Relaxed structures from a DFT study of interstitial H in amorphous In-Ga-Zn oxide (In:Ga:Zn = 10:1:1)

They can include metastable forms and reference structures, such as a clean host or a free molecule. Learned potentials proposed many of the starting structures, and made any amorphous part.

A periodic cell (Ga6HIn60O105Zn6, charge -1), relaxed in HSE06:
178
Lattice="13.3122 0 0 0 13.3122 0 0 0 13.3122" pbc="T T T"
In 12.054 8.867 0.226
In 2.251 2.746 0.417
O 2.962 0.703 0.537
Zn 7.154 5.94 0.461
O 9.978 8.198 0.704
In 10.027 3.667 0.791
O 6.433 4.076 0.832
O 9.112 5.585 0.794
Zn 4.779 10.86 0.76
O 5.792 9.197 0.906
O 1.216 11.692 0.875
In 7.465 12.496 0.888
O 6.216 0.925 1.026
O 3.644 4.173 1.018
In 7.996 8.863 0.996
O 11.037 1.725 1.115
In 2.66 6.114 1.136
O 3.355 8.078 1.086
Zn 12.97 1.97 1.284
Ga 7.322 2.468 1.296
In 12.44 12.234 1.27
In 1.952 9.7 1.412
O 11.837 4.698 1.529
O 8.098 10.713 1.745
O 12.431 7.475 1.768
O 12.015 10.325 1.811
In 10.651 6.542 1.916
O 3.513 11.009 2.145
O 7.117 7.247 2.241
O 0.305 0.354 2.277
O 1.229 2.879 2.292
O 8.857 2.914 2.404
In 2.308 12.822 2.404
In 5.039 7.957 2.454
O 8.183 0.009 2.681
In 5.255 4.314 2.668
O 1.457 5.925 2.853
O 4.198 6.132 2.933
In 9.925 1.14 2.961
O 6.358 2.568 2.999
O 11.158 12.728 3.046
In 13.121 4.205 3.207
O 5.908 11.946 3.2
O 1.436 9.107 3.357
O 3.622 0.704 3.511
In 5.741 0.663 3.452
In 0.118 7.553 3.513
O 9.668 6.277 3.688
Ga 7.849 6.392 3.695
In 7.936 11.354 3.749
In 11.36 10.559 3.772
O 11.875 2.483 3.905
O 3.844 3.838 4.114
Ga 2.778 5.364 4.134
In 2.392 2.37 4.182
O 6.869 4.907 4.167
O 4.593 8.872 4.219
O 9.508 9.866 4.23
In 4.405 10.922 4.195
In 12.706 0.402 4.265
O 12.467 5.889 4.437
O 2.37 11.646 4.436
In 7.731 2.937 4.664
O 1.269 4.097 4.776
O 12.365 8.93 4.804
O 1.205 0.908 5.002
O 9.339 1.55 4.969
O 12.8 11.639 4.954
H 8.833 12.325 5.032
In 1.029 10.14 5.171
O 6.374 1.311 5.346
O 7.519 7.217 5.306
O 6.987 10.238 5.268
In 10.632 5.701 5.467
O 2.631 6.328 5.688
In 8.582 8.894 5.812
In 11.059 2.57 5.904
O 9.396 4.068 5.862
In 2.794 13.157 5.857
In 4.097 7.974 6.001
O 11.832 0.632 6.215
O 3.283 1.823 6.234
In 0.555 5.446 6.202
O 4.548 11.791 6.159
In 6.752 5.631 6.404
In 9.176 0 6.492
O 2.549 9.326 6.489
O 10.163 7.398 6.635
O 6.918 3.557 6.681
O 11.95 4.393 6.681
In 5.231 2.294 6.8
O 0.261 7.355 6.921
In 11.944 8.593 6.888
O 5.004 6.415 6.971
In 12.417 12.036 7.068
O 0.119 10.158 7.194
In 6.491 10.759 7.2
O 10.37 11.696 7.15
Zn 2.258 2.834 7.606
Zn 3.39 5.429 7.602
O 5.023 9.214 7.609
O 9.816 1.661 7.724
O 2.144 12.396 7.731
O 7.564 12.57 7.69
O 8.168 9.513 7.754
In 3.558 10.837 7.795
In 8.687 3.458 7.915
O 1.228 4.445 7.872
O 4.089 3.689 8.008
O 8.012 5.568 8.129
In 1.455 8.489 8.187
In 9.803 6.487 8.646
O 5.434 1.409 8.687
O 11.252 9.341 8.713
In 12.492 4.496 8.839
O 2.808 6.845 8.824
In 9.642 10.616 8.75
O 11.825 6.526 8.975
O 5.329 11.662 9.015
O 12.675 12.832 9.038
Ga 6.391 13.225 8.958
O 10.281 4.32 9.144
In 11.17 1.066 9.259
O 2.294 1.87 9.306
O 12.669 2.484 9.415
In 4.49 8.071 9.42
O 2.903 9.682 9.404
In 1.464 13.212 9.496
O 6.341 7.183 9.748
O 7.862 3.214 9.856
In 4.233 2.683 9.957
In 6.914 5.208 10.002
O 10.273 12.377 10.102
O 0.654 8.101 10.163
O 9.497 7.711 10.316
In 11.833 8.129 10.369
O 8.292 10.542 10.393
O 5.04 4.609 10.547
O 7.288 0.09 10.564
O 0.369 4.777 10.645
In 7.557 8.619 10.599
Ga 9.649 3.746 10.829
In 1.782 6.321 10.76
O 10.065 1.846 10.856
In 0.941 2.67 10.87
O 1.001 11.37 10.872
O 5.55 9.323 11.03
In 4.814 11.248 11.045
In 12.205 11.684 10.967
Ga 8.626 12.221 11.014
O 3.711 13.016 11.203
Zn 7.44 1.948 11.299
O 3.255 7.716 11.316
O 0.898 0.636 11.366
O 8.496 5.193 11.368
In 1.832 9.458 11.361
O 11.682 9.801 11.65
O 2.943 3.161 11.744
O 5.527 2.248 11.754
O 10.87 4.143 12.224
O 11.725 6.936 12.222
In 9.603 6.728 12.278
In 2.005 12.526 12.433
O 3.353 10.529 12.5
In 4.869 4.233 12.573
O 7.69 7.775 12.556
In 10.276 0.901 12.668
In 12.761 5.03 12.706
In 4.774 8.151 12.652
O 11.855 12.818 12.7
In 4.828 0.62 12.792
O 1.417 5.834 12.845
O 8.932 12.621 12.756
O 5.806 11.986 12.882
O 0.282 2.98 12.985
O 8.487 2.269 13.059
O 0.817 9.032 13.148
O 5.275 6.244 13.211

A periodic cell (Ga6In60O105Zn6), relaxed in r2SCAN:
177
Lattice="13.3122 0 0 0 13.3122 0 0 0 13.3122" pbc="T T T"
In 12.046 8.844 0.217
In 2.236 2.742 0.444
Zn 7.131 5.943 0.462
O 2.96 0.689 0.557
O 9.967 8.184 0.694
In 10.003 3.665 0.834
O 9.081 5.577 0.844
Zn 4.753 10.887 0.765
O 6.432 4.087 0.859
O 5.791 9.236 0.9
O 1.188 11.681 0.865
In 7.449 12.489 0.91
In 7.975 8.854 0.953
O 6.225 0.913 1.073
O 3.644 4.151 1.067
O 3.349 8.103 1.091
O 11.028 1.724 1.155
In 2.683 6.12 1.15
Zn 12.963 1.95 1.294
Ga 7.298 2.482 1.336
In 12.419 12.216 1.257
In 1.913 9.688 1.418
O 11.812 4.687 1.558
O 8.157 10.704 1.698
O 12.439 7.45 1.764
O 12.046 10.292 1.816
In 10.636 6.546 1.949
O 3.482 10.998 2.147
O 7.097 7.265 2.233
O 0.274 0.341 2.296
O 1.212 2.849 2.322
In 2.281 12.815 2.401
O 8.835 2.879 2.489
In 5.029 7.982 2.454
In 5.245 4.333 2.698
O 8.186 13.242 2.812
O 1.445 5.896 2.863
In 9.945 1.125 3.001
O 6.324 2.564 3.031
O 4.179 6.155 2.972
O 5.881 11.905 3.141
O 11.133 12.682 3.064
In 13.107 4.191 3.215
O 1.461 9.069 3.382
In 5.72 0.635 3.471
In 0.113 7.528 3.53
O 3.595 0.676 3.56
O 9.633 6.344 3.728
Ga 7.811 6.44 3.709
In 7.909 11.303 3.687
In 11.379 10.539 3.771
O 11.808 2.431 3.93
In 2.377 2.367 4.21
O 3.845 3.838 4.164
O 6.864 4.93 4.189
Ga 2.769 5.361 4.154
O 4.683 8.902 4.249
In 4.35 10.937 4.191
In 12.689 0.366 4.289
O 9.492 9.981 4.288
O 12.432 5.866 4.44
O 2.317 11.649 4.433
In 7.722 2.906 4.676
O 1.242 4.082 4.8
O 12.331 8.906 4.81
O 9.29 1.381 5.036
O 12.801 11.621 4.983
O 1.144 0.943 5.076
In 1.019 10.107 5.186
O 7.439 7.297 5.305
O 6.366 1.265 5.37
O 7.096 10.413 5.357
In 10.599 5.684 5.473
O 2.636 6.316 5.715
O 9.391 3.991 5.816
In 11.069 2.552 5.95
In 8.588 8.919 5.864
In 2.764 13.161 5.859
In 4.106 7.968 5.996
O 11.727 0.559 6.247
In 0.537 5.437 6.218
O 4.534 11.812 6.152
O 3.253 1.832 6.254
In 6.718 5.644 6.39
O 2.556 9.323 6.483
In 9.277 0.033 6.62
O 10.115 7.41 6.63
O 6.904 3.555 6.672
O 11.917 4.398 6.709
In 5.208 2.303 6.792
O 0.28 7.369 6.865
In 11.923 8.561 6.918
O 4.994 6.434 7.043
O 10.305 11.587 7.022
In 12.404 11.982 7.095
O 0.117 10.121 7.22
In 6.482 10.776 7.283
Zn 2.234 2.843 7.615
Zn 3.367 5.425 7.604
O 5.025 9.225 7.606
O 2.093 12.377 7.721
O 7.641 12.587 7.732
O 9.856 1.725 7.788
O 8.124 9.465 7.84
In 3.539 10.839 7.783
In 8.664 3.475 7.925
O 1.209 4.448 7.907
O 4.077 3.699 8.015
O 7.998 5.567 8.108
In 1.447 8.484 8.191
O 5.44 1.43 8.691
In 9.774 6.505 8.652
O 11.245 9.399 8.727
O 2.785 6.836 8.825
In 9.604 10.636 8.765
In 12.47 4.524 8.865
O 11.823 6.588 8.9
O 5.356 11.697 8.997
O 12.655 12.818 9.044
Ga 6.417 13.268 8.972
O 10.264 4.362 9.182
In 11.184 1.082 9.328
O 2.287 1.875 9.312
O 12.671 2.498 9.425
In 4.487 8.053 9.405
O 2.913 9.689 9.409
In 1.472 13.207 9.505
O 6.342 7.173 9.738
O 7.829 3.213 9.861
In 4.222 2.684 9.969
In 6.874 5.195 10.002
O 10.238 12.401 10.075
O 0.642 8.095 10.166
O 9.504 7.712 10.34
In 11.82 8.144 10.372
O 8.267 10.564 10.429
O 7.276 0.118 10.599
O 4.98 4.637 10.563
In 7.555 8.62 10.579
O 0.335 4.787 10.67
In 1.789 6.306 10.772
O 10.023 1.87 10.888
In 0.934 2.676 10.888
Ga 9.621 3.767 10.858
O 1.003 11.366 10.858
O 5.551 9.331 11.01
In 4.812 11.26 11.032
In 12.202 11.678 10.956
Ga 8.612 12.24 11.042
O 3.707 13.044 11.176
Zn 7.447 1.97 11.334
O 3.261 7.714 11.317
O 0.867 0.633 11.376
O 8.437 5.176 11.41
In 1.837 9.453 11.357
O 11.643 9.815 11.66
O 5.538 2.271 11.781
O 2.933 3.149 11.77
O 11.729 6.937 12.219
O 10.836 4.182 12.252
In 9.598 6.694 12.295
In 2.005 12.522 12.432
O 7.641 7.727 12.543
O 3.348 10.552 12.5
In 4.847 4.239 12.599
In 4.783 8.165 12.65
In 10.271 0.915 12.696
In 12.755 5.039 12.739
O 11.845 12.83 12.688
In 4.828 0.628 12.8
O 8.93 12.631 12.786
O 1.433 5.81 12.862
O 5.8 11.995 12.883
O 0.253 2.974 13.009
O 8.476 2.276 13.115
O 0.809 9.002 13.134
O 5.219 6.25 13.282

A periodic cell (Ga6HIn60O105Zn6, charge +1), relaxed in r2SCAN:
178
Lattice="13.3122 0 0 0 13.3122 0 0 0 13.3122" pbc="T T T"
In 12.059 8.85 0.23
In 2.252 2.763 0.452
Zn 7.144 5.946 0.461
O 2.963 0.698 0.557
O 9.986 8.184 0.706
Zn 4.754 10.887 0.745
In 10.016 3.665 0.838
O 6.448 4.093 0.853
O 9.095 5.578 0.869
O 5.81 9.251 0.915
O 1.191 11.685 0.872
In 7.468 12.502 0.878
In 7.995 8.851 0.957
O 6.223 0.906 1.083
O 3.663 4.168 1.081
O 3.364 8.127 1.127
O 11.039 1.725 1.154
In 2.706 6.136 1.155
Zn 12.974 1.955 1.287
Ga 7.307 2.483 1.334
In 12.416 12.214 1.266
In 1.909 9.698 1.434
O 11.829 4.688 1.566
O 8.181 10.711 1.688
O 12.463 7.458 1.777
O 12.054 10.291 1.847
In 10.664 6.544 1.959
O 3.49 11.025 2.14
O 7.116 7.281 2.248
O 0.266 0.348 2.297
O 1.233 2.842 2.328
In 2.269 12.852 2.386
O 8.846 2.882 2.491
In 5.053 7.995 2.467
In 5.265 4.347 2.698
O 8.193 13.255 2.793
O 1.468 5.904 2.864
In 9.963 1.137 3.003
O 6.336 2.573 3.026
O 4.211 6.181 3.007
O 11.136 12.685 3.078
In 13.132 4.191 3.216
O 5.907 11.89 3.237
O 1.504 9.065 3.414
In 5.731 0.644 3.463
In 0.133 7.533 3.544
O 3.608 0.656 3.57
Ga 7.837 6.434 3.705
In 7.924 11.329 3.65
O 9.664 6.416 3.755
In 11.386 10.567 3.798
O 11.823 2.437 3.933
In 2.402 2.372 4.216
O 3.868 3.843 4.162
O 6.894 4.931 4.19
Ga 2.785 5.36 4.155
In 4.256 10.982 4.163
In 12.702 0.374 4.297
O 4.865 8.966 4.309
O 12.459 5.866 4.443
O 9.473 10.138 4.425
O 2.271 11.674 4.435
In 7.739 2.899 4.674
O 1.268 4.089 4.802
O 12.312 8.911 4.819
H 6.267 9.593 4.931
O 9.307 1.376 5.036
O 12.808 11.631 5.006
O 1.155 0.96 5.081
In 1.011 10.109 5.204
O 7.456 7.307 5.301
O 6.988 10.185 5.289
O 6.379 1.269 5.36
In 10.633 5.663 5.469
O 2.656 6.323 5.712
O 9.416 3.987 5.813
In 8.72 8.823 5.877
In 2.765 13.175 5.872
In 11.093 2.555 5.955
In 4.097 7.951 5.999
O 4.544 11.793 6.139
In 0.562 5.434 6.225
O 11.746 0.567 6.258
O 3.271 1.839 6.257
In 6.74 5.639 6.389
O 2.581 9.332 6.471
In 9.331 0.035 6.624
O 10.166 7.38 6.649
O 6.93 3.554 6.67
O 11.946 4.396 6.716
In 5.229 2.306 6.788
O 0.329 7.377 6.851
In 11.967 8.545 6.948
O 5.014 6.429 7.032
O 10.35 11.599 7.053
In 12.444 11.994 7.117
O 0.145 10.12 7.236
In 6.503 10.734 7.33
Zn 2.26 2.847 7.626
Zn 3.391 5.422 7.62
O 5.046 9.215 7.601
O 7.623 12.562 7.645
O 2.102 12.378 7.724
O 9.872 1.724 7.8
O 8.185 9.506 7.759
In 3.553 10.843 7.779
In 8.682 3.473 7.928
O 1.244 4.459 7.915
O 4.107 3.699 8.021
O 8.025 5.57 8.105
In 1.48 8.486 8.203
O 5.463 1.426 8.68
In 9.805 6.48 8.686
O 11.272 9.382 8.739
O 2.818 6.843 8.83
In 9.652 10.631 8.774
In 12.501 4.525 8.872
O 11.856 6.593 8.9
Ga 6.441 13.262 8.935
O 5.375 11.692 8.992
O 12.682 12.826 9.06
O 10.289 4.359 9.19
In 11.213 1.09 9.336
O 2.316 1.88 9.322
O 12.703 2.502 9.425
In 4.513 8.054 9.423
O 2.946 9.695 9.413
In 1.502 13.214 9.516
O 6.378 7.185 9.727
O 7.848 3.217 9.861
In 4.252 2.687 9.97
In 6.892 5.199 10
O 10.262 12.393 10.076
O 0.667 8.096 10.171
O 9.528 7.71 10.358
In 11.848 8.141 10.39
O 8.263 10.559 10.385
O 7.314 0.117 10.553
O 4.999 4.647 10.569
In 7.578 8.61 10.624
O 0.358 4.791 10.679
In 1.813 6.306 10.781
O 10.048 1.875 10.894
In 0.959 2.679 10.896
Ga 9.634 3.767 10.864
O 1.024 11.365 10.865
O 5.573 9.332 11.028
In 4.821 11.26 11.026
In 12.225 11.682 10.966
Ga 8.628 12.23 11.021
O 3.71 13.038 11.176
Zn 7.462 1.961 11.321
O 3.277 7.721 11.327
O 0.877 0.637 11.382
O 8.451 5.179 11.414
In 1.851 9.454 11.367
O 11.661 9.818 11.669
O 5.558 2.267 11.776
O 2.959 3.153 11.782
O 11.755 6.941 12.233
O 10.841 4.208 12.261
In 9.628 6.674 12.311
In 2.009 12.526 12.438
O 3.368 10.546 12.509
In 4.861 4.247 12.603
O 7.66 7.708 12.564
In 10.281 0.911 12.697
In 12.777 5.043 12.746
In 4.786 8.178 12.669
O 11.857 12.83 12.697
In 4.829 0.635 12.797
O 8.946 12.618 12.765
O 1.458 5.813 12.869
O 5.811 12.003 12.875
O 0.268 2.982 13.014
O 8.484 2.261 13.116
O 0.822 9.007 13.146
O 5.217 6.263 13.309

A periodic cell (Ga6HIn60O105Zn6, charge +1), relaxed in HSE06:
178
Lattice="13.3122 0 0 0 13.3122 0 0 0 13.3122" pbc="T T T"
In 12.053 8.857 0.235
In 2.258 2.767 0.451
Zn 7.155 5.925 0.457
O 2.969 0.712 0.556
O 9.977 8.182 0.715
Zn 4.756 10.854 0.741
In 10.023 3.656 0.834
O 9.107 5.569 0.844
O 6.432 4.077 0.862
O 5.79 9.206 0.914
O 1.211 11.698 0.873
In 7.484 12.502 0.876
In 7.985 8.828 0.965
O 6.24 0.894 1.094
O 11.039 1.721 1.147
O 3.647 4.194 1.057
O 3.352 8.101 1.129
In 2.663 6.131 1.154
Zn 12.974 1.966 1.289
Ga 7.314 2.475 1.332
In 12.439 12.227 1.274
In 1.923 9.704 1.432
O 11.829 4.688 1.569
O 8.101 10.685 1.693
O 12.434 7.479 1.788
O 12.013 10.319 1.832
In 10.659 6.534 1.941
O 3.499 11.028 2.148
O 0.287 0.35 2.301
O 1.223 2.862 2.322
O 7.116 7.27 2.26
In 2.283 12.858 2.378
O 8.853 2.865 2.476
In 5.044 7.975 2.47
In 5.259 4.336 2.696
O 8.239 13.215 2.773
O 1.46 5.929 2.868
In 9.965 1.133 3.006
O 6.345 2.572 3.026
O 4.215 6.167 2.993
O 11.165 12.709 3.08
In 13.127 4.203 3.219
O 5.906 11.93 3.307
O 1.461 9.097 3.401
In 5.703 0.669 3.485
In 0.117 7.551 3.536
O 3.594 0.678 3.55
In 7.913 11.322 3.646
Ga 7.849 6.412 3.706
O 9.673 6.368 3.734
In 11.386 10.586 3.791
O 11.826 2.441 3.938
O 3.84 3.841 4.124
Ga 2.778 5.367 4.146
In 2.387 2.376 4.218
O 6.895 4.922 4.199
In 4.261 10.982 4.173
In 12.713 0.388 4.299
O 4.839 8.959 4.301
O 12.466 5.881 4.449
O 9.479 10.167 4.439
O 2.291 11.682 4.452
In 7.731 2.902 4.689
O 1.262 4.101 4.79
O 12.311 8.928 4.814
H 6.263 9.573 4.915
O 9.293 1.372 5.039
O 12.803 11.642 5.003
O 1.167 0.959 5.083
In 1.009 10.132 5.202
O 7.507 7.284 5.306
O 6.982 10.158 5.271
O 6.357 1.312 5.362
In 10.637 5.66 5.466
O 2.642 6.335 5.695
O 9.422 3.986 5.819
In 11.088 2.557 5.946
In 8.728 8.826 5.869
In 2.766 13.179 5.888
In 4.078 7.958 6
O 11.762 0.587 6.249
In 0.562 5.441 6.218
O 4.54 11.773 6.155
O 3.287 1.836 6.254
In 6.759 5.643 6.399
O 2.564 9.331 6.478
In 9.298 0.056 6.642
O 10.184 7.379 6.64
O 6.939 3.563 6.691
O 11.946 4.394 6.705
In 5.233 2.316 6.816
O 0.312 7.369 6.889
In 11.975 8.558 6.924
O 5.014 6.421 6.97
O 10.334 11.649 7.09
In 12.416 12.009 7.105
O 0.13 10.141 7.22
In 6.485 10.738 7.306
Zn 2.266 2.842 7.637
Zn 3.406 5.431 7.625
O 5.035 9.214 7.605
O 7.572 12.581 7.603
O 8.189 9.549 7.719
O 2.137 12.394 7.747
O 9.876 1.723 7.805
In 3.548 10.836 7.789
In 8.694 3.479 7.937
O 1.236 4.457 7.891
O 4.101 3.696 8.033
O 8.038 5.576 8.117
In 1.478 8.482 8.205
O 5.461 1.423 8.695
In 9.822 6.472 8.688
O 11.258 9.348 8.716
O 2.826 6.852 8.837
In 9.662 10.611 8.775
In 12.515 4.514 8.863
O 11.854 6.562 8.943
Ga 6.425 13.248 8.936
O 5.375 11.674 9.01
O 12.676 12.832 9.051
O 10.3 4.346 9.182
In 11.225 1.097 9.334
O 2.32 1.874 9.333
O 12.712 2.503 9.436
In 4.502 8.071 9.438
O 2.927 9.687 9.407
In 1.475 13.222 9.51
O 6.361 7.188 9.733
O 7.877 3.225 9.873
In 4.255 2.681 9.981
In 6.919 5.212 10.014
O 10.279 12.364 10.087
O 0.664 8.109 10.171
O 9.514 7.711 10.338
In 11.846 8.135 10.385
O 8.274 10.543 10.376
O 7.337 0.104 10.529
O 5.054 4.606 10.574
In 7.566 8.606 10.626
O 0.378 4.788 10.669
In 1.789 6.328 10.785
O 10.078 1.861 10.898
In 0.972 2.68 10.899
Ga 9.654 3.758 10.86
O 1.013 11.373 10.878
O 5.562 9.325 11.043
In 4.829 11.254 11.048
In 12.221 11.68 10.986
Ga 8.64 12.216 11.013
O 3.73 13.019 11.216
Zn 7.452 1.952 11.31
O 3.258 7.727 11.331
O 0.897 0.64 11.377
O 8.487 5.191 11.398
In 1.838 9.464 11.373
O 11.679 9.804 11.662
O 5.549 2.242 11.791
O 2.965 3.162 11.781
O 11.739 6.937 12.232
O 10.859 4.172 12.265
In 9.625 6.698 12.302
In 2.015 12.532 12.433
O 3.363 10.536 12.507
In 4.864 4.238 12.599
O 7.685 7.727 12.556
In 10.281 0.905 12.7
In 12.769 5.031 12.724
In 4.768 8.153 12.669
O 11.854 12.821 12.71
In 4.837 0.622 12.822
O 8.943 12.619 12.755
O 1.423 5.84 12.866
O 5.816 11.995 12.896
O 0.29 2.988 13.008
O 8.487 2.26 13.11
O 5.261 6.25 13.25
O 0.815 9.037 13.159

A periodic cell (Ga6HIn60O105Zn6, charge +1), relaxed in r2SCAN:
178
Lattice="13.3122 0 0 0 13.3122 0 0 0 13.3122" pbc="T T T"
In 12.057 8.809 0.214
In 2.222 2.784 0.401
Zn 7.095 5.992 0.464
O 2.933 0.734 0.686
O 9.984 8.159 0.693
In 10 3.671 0.788
O 9.068 5.569 0.839
In 7.563 12.546 0.773
O 6.429 4.116 0.883
O 1.162 11.689 0.93
In 8.008 8.846 0.951
O 5.821 9.258 1
O 6.294 0.929 1.099
O 10.992 1.727 1.086
O 3.656 4.154 1.075
In 2.71 6.132 1.146
Zn 12.929 1.967 1.181
O 3.355 8.123 1.222
Zn 5.025 11.02 1.197
In 12.342 12.172 1.211
Ga 7.327 2.527 1.332
In 1.958 9.74 1.417
O 11.803 4.674 1.543
O 8.271 10.745 1.564
O 12.444 7.41 1.764
O 11.991 10.261 1.809
In 10.628 6.533 1.956
O 0.128 0.376 2.153
O 7.13 7.269 2.239
O 3.438 11.128 2.227
O 1.213 2.88 2.283
O 8.863 2.903 2.472
In 5.075 7.981 2.531
In 2.174 12.896 2.496
In 5.277 4.313 2.716
O 8.202 13.249 2.745
O 1.488 5.9 2.879
In 9.999 1.151 2.955
O 4.242 6.153 3.023
O 6.39 2.554 3.107
O 5.944 11.713 3.077
O 11.076 12.638 3.068
In 13.096 4.191 3.194
In 6.17 0.502 3.442
O 1.455 9.095 3.398
O 4.006 0.677 3.483
In 0.126 7.535 3.517
In 8.038 11.237 3.556
Ga 7.841 6.464 3.716
O 9.657 6.33 3.759
In 11.368 10.507 3.774
O 11.822 2.403 3.908
In 2.365 2.47 4.115
In 12.719 0.372 4.212
O 3.863 3.851 4.184
O 6.896 4.958 4.203
Ga 2.817 5.414 4.158
O 9.444 9.754 4.151
In 4.322 10.959 4.236
O 4.853 8.958 4.342
O 1.485 0.649 4.376
H 4.02 0.84 4.441
O 12.469 5.86 4.435
O 2.348 11.562 4.587
In 7.831 2.963 4.658
O 1.216 4.045 4.811
O 12.298 8.889 4.833
O 12.802 11.63 4.935
O 9.367 1.343 4.974
In 0.983 10.052 5.24
O 7.411 7.364 5.287
O 6.588 1.118 5.469
In 10.651 5.608 5.47
O 7.637 11.529 5.529
O 2.652 6.316 5.733
O 9.42 3.947 5.811
In 8.776 8.794 5.852
In 11.088 2.424 5.979
In 4.138 7.986 6.049
In 2.608 13.072 5.995
O 3.255 1.725 6.132
In 0.551 5.43 6.218
O 4.596 11.8 6.211
O 12.368 0.758 6.279
In 6.72 5.639 6.365
In 8.66 13.253 6.379
O 2.573 9.314 6.538
O 6.89 3.523 6.623
O 10.156 7.331 6.632
O 11.942 4.349 6.693
In 5.248 2.218 6.794
O 0.317 7.378 6.846
O 5.007 6.415 7.05
In 11.943 8.531 6.977
O 10.262 11.886 6.968
In 12.354 12.047 7.051
O 0.073 10.153 7.225
In 6.479 10.862 7.199
O 9.808 1.625 7.641
Zn 2.246 2.821 7.601
Zn 3.387 5.403 7.61
O 5.095 9.258 7.606
O 8.124 9.549 7.626
O 2.075 12.324 7.816
In 8.663 3.407 7.898
O 4.067 3.63 7.944
O 1.229 4.429 7.896
In 3.579 10.817 7.872
O 7.589 12.534 8.046
O 7.999 5.524 8.064
In 1.474 8.448 8.216
In 9.542 10.788 8.612
O 5.376 1.394 8.719
In 9.761 6.457 8.662
O 11.125 9.433 8.684
In 12.461 4.503 8.841
O 2.816 6.806 8.846
O 11.815 6.603 8.86
O 10.253 4.338 9.144
O 5.219 11.666 9.137
O 12.628 12.798 9.06
In 11.111 1.046 9.216
Ga 6.27 13.213 9.155
O 2.265 1.843 9.284
O 12.617 2.474 9.42
O 2.909 9.628 9.437
In 4.503 8.042 9.48
In 1.404 13.2 9.567
O 6.387 7.192 9.696
O 7.785 3.188 9.82
In 4.191 2.688 9.98
In 6.87 5.194 9.958
O 10.205 12.42 10.035
O 0.611 8.089 10.162
O 9.499 7.676 10.342
In 11.769 8.164 10.34
O 8.256 10.551 10.332
O 4.977 4.638 10.533
O 0.314 4.798 10.646
In 7.562 8.618 10.632
O 7.161 0.091 10.764
O 9.986 1.871 10.81
Ga 9.609 3.753 10.824
In 1.787 6.295 10.781
In 0.897 2.691 10.855
O 0.993 11.388 10.905
In 12.155 11.654 10.917
Ga 8.58 12.23 10.969
O 5.562 9.309 11.085
In 4.781 11.225 11.202
Zn 7.397 2 11.345
O 3.7 13.026 11.341
O 0.91 0.68 11.438
O 8.428 5.154 11.371
O 3.245 7.69 11.35
In 1.795 9.444 11.372
O 2.897 3.207 11.729
O 11.651 9.8 11.656
O 5.487 2.291 11.834
O 10.827 4.194 12.213
O 11.73 6.937 12.198
In 9.604 6.65 12.291
In 1.97 12.532 12.511
In 10.307 0.932 12.599
In 4.837 4.296 12.588
O 7.662 7.696 12.565
O 3.323 10.413 12.572
O 11.871 12.839 12.635
In 12.748 5.064 12.723
O 9.033 12.599 12.696
In 4.663 8.296 12.753
In 4.811 0.647 12.906
O 1.441 5.796 12.873
O 0.235 3.015 12.974
O 5.78 11.993 13.016
O 8.467 2.278 13.089
O 0.813 8.992 13.174
O 5.161 6.312 13.303
